Relaxed point defects in CsGeOF (Pna21)

Each is one defect in a periodic cell, named by the atoms that it adds and removes. Nearby atoms may have rearranged, and its site needn't be the most stable one. Unless it was free, the lattice is the bulk crystal's, which may come from another functional.

Ga in place of one Ge atom (Cs16F16GaGe15O16, charge +1), loosely relaxed in r2SCAN:
64
Lattice="10.1609 -7.707 0 -10.1609 -7.707 0 0 -7.707 -10.3661" pbc="T T T"
Ge 0.475 -14.505 -10.365
Ge -4.485 -12.571 -10.365
Cs 6.397 -16.475 -10.255
O 0.275 -14.998 -8.594
O -4.756 -12.178 -8.58
O 5.318 -12.123 -8.596
O 0.335 -7.248 -8.6
Cs -1.714 -12.641 -7.851
Cs 8.472 -12.614 -7.882
F -7.365 -11.659 -7.873
F -2.262 -7.9 -7.916
Ge -0.573 -16.445 -7.83
F -2.317 -15.602 -7.84
Cs -6.671 -14.501 -7.789
F 2.79 -11.432 -7.79
Ge -5.65 -10.777 -7.776
Ge 4.567 -10.645 -7.794
Ge -0.524 -8.698 -7.775
Cs 3.315 -14.391 -7.741
O -0.289 -16.051 -6.039
O -5.407 -11.199 -5.996
O 4.865 -11.024 -6.009
O -0.306 -8.241 -6.019
Ge 0.424 -14.526 -5.298
F -2.8 -11.726 -5.285
F 7.402 -11.744 -5.252
Cs -8.454 -10.63 -5.329
Cs 1.682 -10.533 -5.251
Cs -3.438 -8.792 -5.27
F 2.264 -7.573 -5.284
Cs -3.26 -16.506 -5.177
Ge -4.521 -12.59 -5.157
Ge 5.623 -12.519 -5.227
Ge 0.498 -6.776 -5.21
F 2.17 -15.316 -5.124
O -0.024 -14.843 -3.508
O -4.773 -12.113 -3.394
O 5.369 -12.105 -3.439
O 0.268 -7.205 -3.432
F -7.383 -11.45 -2.752
F 2.859 -11.203 -2.741
F -2.283 -7.973 -2.705
Cs 3.349 -6.692 -2.675
Cs 3.284 -14.214 -2.623
Cs -1.632 -12.391 -2.628
Ge -5.611 -10.662 -2.609
Ge 4.678 -10.631 -2.578
Ge -0.486 -8.686 -2.629
Cs -1.766 -5.022 -2.622
Ge -0.14 -16.287 -2.444
O -9.007 -8.163 -1.185
F 8.82 -7.43 -0.941
O 4.752 -11.206 -0.816
O -5.437 -11.127 -0.824
O -0.275 -8.247 -0.845
F 0.492 -13.035 -0.414
F -2.857 -11.755 -0.084
Cs -3.366 -8.825 -0.083
F 2.292 -7.465 -0.068
F -2.794 -3.929 -0.077
Cs 1.755 -3.172 -0.058
Ga 0.299 -14.795 -0.006
Cs 1.8 -10.43 -0.029
Ge 5.56 -4.858 -0.014

Ga in place of one Ge atom (Cs40F40GaGe39O40, charge -1), relaxed in r2SCAN:
160
Lattice="-10.1609 -7.707 10.3661 10.1609 -7.707 10.3661 0 7.707 15.5491" pbc="T T T"
O 0.334 0.412 1.904
Ge -0.534 -0.956 2.674
O -0.347 -0.538 4.496
Cs 1.685 -2.798 5.128
Ge 0.498 0.915 5.232
O -4.777 -4.34 6.981
O 5.373 -4.347 6.992
O 0.312 0.495 7.037
Cs -1.71 -4.887 7.738
F 2.78 -3.711 7.699
F -2.287 -0.134 7.742
Ge 4.542 -2.906 7.788
Ge -0.528 -0.943 7.824
O -5.363 -3.334 9.566
O 4.757 -3.345 9.574
O -0.306 -0.507 9.612
F -7.717 -7.639 10.314
F 2.289 -7.557 10.289
F -2.774 -3.963 10.311
Cs 1.694 -2.807 10.32
Cs -3.398 -1.027 10.346
F 2.289 0.145 10.305
Ge 0.527 -6.761 10.375
Ge -4.543 -4.772 10.386
Ge 5.61 -4.778 10.376
Ge 0.523 0.939 10.4
O 0.301 -7.201 12.158
O -4.773 -4.316 12.165
O 5.365 -4.347 12.16
O 0.307 0.502 12.186
F -2.287 -7.842 12.886
Cs 3.419 -6.673 12.902
Cs -6.898 -6.634 12.865
Cs 8.558 -4.961 12.855
Cs -1.714 -4.896 12.923
F 2.783 -3.71 12.883
F -7.352 -3.631 12.9
F -2.285 -0.127 12.912
Cs 3.377 1.076 12.927
Cs -1.669 2.853 12.917
Ge -0.527 -8.641 12.964
F 7.834 -7.835 12.956
Ge -5.583 -2.874 12.981
Ge 4.549 -2.909 12.967
Ge -0.528 -0.937 12.986
O -0.297 -8.198 14.745
O 4.773 -3.356 14.75
O -5.364 -3.33 14.765
O -0.295 -0.506 14.77
Cs 1.684 -10.532 15.489
Cs -3.398 -8.757 15.501
Cs 6.787 -8.745 15.52
F -7.89 -7.575 15.507
F 2.29 -7.561 15.465
Ge 5.609 -4.799 15.546
F -2.781 -3.975 15.5
F 7.37 -4.014 15.455
Cs 1.699 -2.807 15.505
Cs 6.782 -1.07 15.473
Cs -3.387 -1.024 15.526
F 2.292 0.138 15.487
F -2.783 3.701 15.486
Cs 1.663 5.038 15.536
Ge 0.53 -6.759 15.553
Ge -4.549 -4.777 15.566
Ge 0.527 0.939 15.577
O 0.298 -7.199 17.333
O 5.39 -4.356 17.333
O -4.781 -4.341 17.352
O 0.303 0.495 17.361
F 2.815 -11.328 18.041
Ge 4.593 -10.585 18.15
Ge -0.531 -8.644 18.139
F -2.294 -7.838 18.063
Cs 3.396 -6.677 18.085
Cs -6.786 -6.649 18.098
Cs -1.7 -4.9 18.108
Cs 8.472 -4.9 18.083
F -7.373 -3.701 18.072
F 2.798 -3.72 18.059
Ge 4.563 -2.918 18.141
F -2.289 -0.134 18.093
Cs 3.389 1.07 18.097
Cs -1.674 2.851 18.104
F 2.806 4 18.078
Cs -1.643 -12.677 18.16
Ge -5.612 -2.905 18.161
Ge -0.531 -0.939 18.166
O -0.304 -8.2 19.92
O 4.787 -3.362 19.924
O -5.379 -3.347 19.942
O -0.294 -0.505 19.949
F 2.291 -7.563 20.642
F -7.881 0.134 20.607
F -2.817 -11.655 20.665
Cs 1.675 -10.576 20.676
Cs -3.392 -8.75 20.677
Ge 0.531 -6.764 20.722
Ge 5.618 -4.794 20.741
F -2.791 -3.982 20.673
F 7.378 -4 20.654
Cs -8.487 -2.785 20.709
Cs 1.712 -2.808 20.683
Cs -3.412 -1.022 20.708
Cs 6.813 -1.043 20.671
F 2.295 0.141 20.661
F -2.788 3.713 20.672
Ga 0.577 -14.416 20.755
Ge -4.555 -4.786 20.751
Ge 0.532 0.939 20.75
Ge -4.554 2.917 20.752
Ge 5.624 2.912 20.765
O 0.296 -7.2 22.504
O -4.785 -4.347 22.531
O 5.388 -4.346 22.52
O 0.306 0.5 22.534
F -2.294 -7.839 23.238
F 2.803 -3.706 23.248
F 7.812 -0.144 23.208
Ge -0.53 -8.646 23.303
Cs 3.39 -6.662 23.259
Cs -1.706 -4.902 23.283
F -7.371 -3.703 23.259
Ge -5.614 -2.906 23.348
Ge 4.569 -2.901 23.331
Ge 9.613 -0.957 23.305
Ge -0.525 -0.938 23.34
F -2.283 -0.136 23.264
Cs 3.422 1.043 23.282
Cs -6.934 1.094 23.339
O 9.866 -0.516 25.032
O -0.295 -8.206 25.086
O -5.37 -3.358 25.125
O 4.798 -3.339 25.112
O -0.295 -0.499 25.122
F 2.296 -7.566 25.813
Cs 1.685 -10.531 25.863
Ge 0.533 -6.764 25.884
Ge -4.548 -4.794 25.932
Ge 5.611 -4.785 25.921
F -2.785 -3.987 25.852
Cs 1.715 -2.799 25.862
Cs -3.456 -1.011 25.875
Cs 6.919 -1.017 25.886
O 0.294 -7.205 27.661
O -4.771 -4.358 27.716
O 5.383 -4.347 27.704
Ge -0.538 -8.656 28.446
F -2.3 -7.845 28.386
Cs 3.381 -6.652 28.444
F 2.795 -3.707 28.419
Cs -1.702 -4.908 28.472
Ge -5.595 -2.914 28.529
Ge 4.562 -2.905 28.515
O -0.298 -8.233 30.22
O -5.366 -3.364 30.312
O 4.781 -3.354 30.297
Ge 0.507 -6.779 31.04
F -2.78 -3.993 31.048
O 0.258 -7.224 32.796

Ga in place of one Ge atom (Cs40F40GaGe39O40, atomic moments summing to 0.5 μB), relaxed in r2SCAN:
160
Lattice="-10.1609 -7.707 10.3661 10.1609 -7.707 10.3661 0 7.707 15.5491" pbc="T T T"
O 0.335 0.514 1.903
Ge -0.53 -0.921 2.667
O -0.332 -0.507 4.455
Cs 1.697 -2.809 5.148
Ge 0.51 0.941 5.236
O -4.782 -4.342 6.975
O 5.376 -4.349 6.978
O 0.298 0.5 7.02
Cs -1.697 -4.895 7.738
F 2.79 -3.708 7.705
F -2.294 -0.143 7.733
Ge 4.552 -2.911 7.79
Ge -0.532 -0.943 7.816
O 4.785 -3.354 9.571
O -5.375 -3.344 9.572
O -0.307 -0.505 9.599
F 2.291 -7.562 10.293
F -7.788 -7.533 10.277
F -2.786 -3.981 10.302
Cs 1.692 -2.807 10.324
Cs -3.387 -1.03 10.343
F 2.285 0.143 10.303
Ga -9.609 -6.974 10.443
Ge 0.528 -6.765 10.376
Ge -4.547 -4.785 10.378
Ge 5.618 -4.789 10.38
Ge 0.522 0.938 10.395
O 0.298 -7.206 12.158
O -4.779 -4.337 12.159
O 5.38 -4.35 12.16
O 0.299 0.502 12.179
F -2.291 -7.844 12.89
F 7.868 -7.836 12.916
Cs 3.388 -6.658 12.909
Cs -6.772 -6.644 12.945
Cs -1.694 -4.896 12.916
Cs 8.474 -4.895 12.927
F -7.366 -3.685 12.879
F 2.79 -3.707 12.882
F -2.29 -0.136 12.908
Cs 3.386 1.048 12.914
Cs -1.701 2.813 12.915
Ge -0.529 -8.644 12.967
Ge -5.599 -2.899 12.973
Ge 4.553 -2.912 12.968
Ge -0.529 -0.938 12.983
O -0.297 -8.203 14.748
O 4.78 -3.354 14.75
O -5.377 -3.344 14.754
O -0.297 -0.499 14.765
Cs 1.695 -10.51 15.496
Cs -3.383 -8.749 15.501
Cs 6.759 -8.738 15.529
F -7.89 -7.565 15.497
F 2.291 -7.562 15.472
F -2.789 -3.985 15.485
F 7.371 -3.993 15.481
Cs 1.696 -2.807 15.505
Cs -3.384 -1.035 15.52
Cs 6.773 -1.046 15.489
F 2.291 0.144 15.482
F -2.787 3.714 15.489
Cs 1.719 4.886 15.492
Ge 0.529 -6.763 15.555
Ge -4.551 -4.785 15.56
Ge 5.609 -4.792 15.557
Ge 0.529 0.941 15.571
O 0.299 -7.205 17.337
O 5.378 -4.352 17.339
O -4.783 -4.346 17.342
O 0.299 0.5 17.353
Cs -1.719 -12.625 18.1
F 2.792 -11.399 18.07
Ge -0.528 -8.644 18.146
F -2.289 -7.844 18.069
Cs -6.782 -6.655 18.105
Cs 3.389 -6.653 18.086
Cs -1.695 -4.892 18.096
Cs 8.459 -4.9 18.106
F -7.37 -3.705 18.065
F 2.788 -3.709 18.065
Ge 4.552 -2.914 18.149
F -2.29 -0.136 18.082
Cs 3.387 1.046 18.099
Cs -1.698 2.813 18.106
F 2.792 3.998 18.067
Ge 4.56 -10.611 18.155
Ge -5.608 -2.908 18.154
Ge -0.529 -0.939 18.158
O -0.294 -8.2 19.926
O -5.378 -3.353 19.935
O 4.78 -3.359 19.931
O -0.297 -0.499 19.939
F 2.292 -7.549 20.65
F -7.88 0.147 20.637
F -2.782 -11.693 20.669
Cs 1.713 -10.479 20.688
Cs -3.389 -8.744 20.682
Ge 0.525 -6.755 20.733
Ge -4.548 -4.79 20.742
Ge 5.609 -4.793 20.745
F -2.787 -3.989 20.663
F 7.369 -3.991 20.666
Cs -8.468 -2.805 20.675
Cs 1.698 -2.806 20.69
Cs -3.384 -1.042 20.694
Cs 6.759 -1.045 20.656
F 2.291 0.144 20.659
Ge 0.529 0.941 20.745
Ge -4.549 2.921 20.743
Ge 5.609 2.914 20.746
F -2.788 3.724 20.667
O 0.299 -7.202 22.514
O -4.778 -4.351 22.524
O 5.378 -4.349 22.526
O 0.3 0.501 22.527
F -2.29 -7.842 23.244
F -7.365 -3.707 23.245
F 7.843 -0.144 23.21
Cs -6.781 1.059 23.247
Ge -0.529 -8.643 23.318
Cs 3.389 -6.649 23.275
Cs -1.695 -4.891 23.276
F 2.793 -3.705 23.25
Ge -5.602 -2.911 23.332
Ge 4.556 -2.906 23.334
Ge 9.602 -0.957 23.257
Ge -0.528 -0.938 23.335
F -2.29 -0.137 23.26
Cs 3.387 1.044 23.281
O 9.829 -0.564 25.035
O -0.296 -8.204 25.1
O -5.375 -3.358 25.114
O 4.787 -3.348 25.116
O -0.296 -0.498 25.117
F 2.291 -7.562 25.827
F -2.788 -3.993 25.849
Cs 1.695 -10.512 25.868
Ge 0.528 -6.764 25.907
Ge -4.548 -4.795 25.927
Ge 5.61 -4.787 25.927
Cs 1.699 -2.805 25.868
Cs -3.389 -1.037 25.873
Cs 6.796 -1.042 25.87
O 0.295 -7.205 27.688
O -4.782 -4.35 27.708
O 5.38 -4.346 27.71
F -2.298 -7.842 28.413
Cs 3.384 -6.654 28.447
F 2.792 -3.704 28.43
Ge -0.537 -8.645 28.488
Cs -1.698 -4.895 28.461
Ge -5.606 -2.911 28.521
Ge 4.555 -2.906 28.517
O -0.305 -8.205 30.269
O -5.376 -3.354 30.302
O 4.783 -3.349 30.299
F -2.788 -3.995 31.038
Ge 0.517 -6.764 31.076
O 0.276 -7.206 32.857
